Relaxed structures from a DFT study of gaseous GeCl2(OiPr); name: dichloro(isopropoxo)germanium

They can include metastable forms and fragments. An ion may have rearranged or come apart. Learned potentials proposed many of the starting structures.

The neutral form of GeCl2(OiPr) (3 C, 2 Cl, 1 Ge, 7 H and 1 O atoms, doublet), relaxed in ωB97X-D3(BJ):
14
pbc="F F F"
Ge 1.011 1.764 -1.369
Cl 0.624 0.663 -3.191
Cl 0.395 3.802 -1.631
C 1.028 -0.998 0.407
C -0.267 -0.281 0.047
C -1.342 -0.435 1.113
O -0.041 1.133 -0.106
H 1.452 -0.579 1.333
H 1.775 -0.898 -0.398
H 0.846 -2.074 0.559
H -0.646 -0.676 -0.912
H -0.983 -0.04 2.077
H -2.249 0.116 0.827
H -1.602 -1.497 1.243

The cation of GeCl2(OiPr) (3 C, 2 Cl, 1 Ge, 7 H and 1 O atoms, charge +1, singlet), relaxed in ωB97X-D3(BJ):
14
pbc="F F F"
Ge -1.157 0.227 -1.868
Cl -2.451 1.222 -3.095
Cl -0.389 -1.558 -2.528
C -0.475 -0.819 1.24
C 0.068 0.482 0.688
C 1.492 0.425 0.174
O -0.832 0.974 -0.399
H -1.526 -0.713 1.545
H -0.382 -1.641 0.51
H 0.106 -1.107 2.13
H -0.044 1.29 1.425
H 2.171 0.199 1.01
H 1.797 1.391 -0.255
H 1.621 -0.372 -0.576

The anion of GeCl2(OiPr) (3 C, 2 Cl, 1 Ge, 7 H and 1 O atoms, charge -1, singlet), relaxed in ωB97X-D3(BJ):
14
pbc="F F F"
Ge 0.99 2.303 -1.099
Cl 1.554 0.793 -2.79
Cl -1.248 2.507 -1.738
C 0.864 -1.321 0.285
C -0.036 -0.104 0.074
C -1.204 -0.068 1.059
O 0.733 1.073 0.224
H 1.309 -1.294 1.295
H 1.677 -1.31 -0.456
H 0.297 -2.262 0.175
H -0.451 -0.156 -0.949
H -0.826 -0.001 2.094
H -1.83 0.813 0.856
H -1.829 -0.974 0.97

The neutral form of GeCl(OiPr) (3 C, 1 Cl, 1 Ge, 7 H and 1 O atoms, singlet), relaxed in ωB97X-D3(BJ):
13
pbc="F F F"
Ge -2.462 -0.882 -1.272
Cl -0.986 -2.027 -2.456
C 0.513 -0.928 0.802
C 0.03 0.141 -0.169
C 0.414 1.55 0.262
O -1.403 0.086 -0.258
H 0.23 -1.93 0.446
H 0.071 -0.767 1.798
H 1.61 -0.896 0.897
H 0.45 -0.066 -1.167
H 1.51 1.65 0.315
H 0.031 2.292 -0.454
H -0.007 1.775 1.255

The cation of GeCl(OiPr) (3 C, 1 Cl, 1 Ge, 7 H and 1 O atoms, charge +1, doublet), relaxed in ωB97X-D3(BJ):
13
pbc="F F F"
Ge -1.432 1.507 1.108
Cl -2.37 3.359 1.092
C 1.391 -0.155 0.524
C 0.322 0.007 -0.538
C -0.631 -1.163 -0.676
O -0.447 1.233 -0.272
H 2.019 0.744 0.601
H 0.928 -0.364 1.508
H 2.04 -1.008 0.279
H 0.78 0.248 -1.513
H -0.081 -2.065 -0.98
H -1.113 -1.383 0.296
H -1.406 -0.962 -1.43

The anion of GeCl(OiPr) (3 C, 1 Cl, 1 Ge, 7 H and 1 O atoms, charge -1, doublet), relaxed in ωB97X-D3(BJ):
13
pbc="F F F"
Ge -2.193 0.168 1.919
Cl -0.72 1.761 2.883
C 1.306 0.005 0.309
C -0.17 0.062 -0.085
C -0.406 -0.492 -1.493
O -0.94 -0.671 0.837
H 1.43 0.427 1.317
H 1.65 -1.044 0.322
H 1.936 0.575 -0.397
H -0.479 1.128 -0.08
H 0.18 0.058 -2.251
H -0.119 -1.557 -1.53
H -1.475 -0.417 -1.751
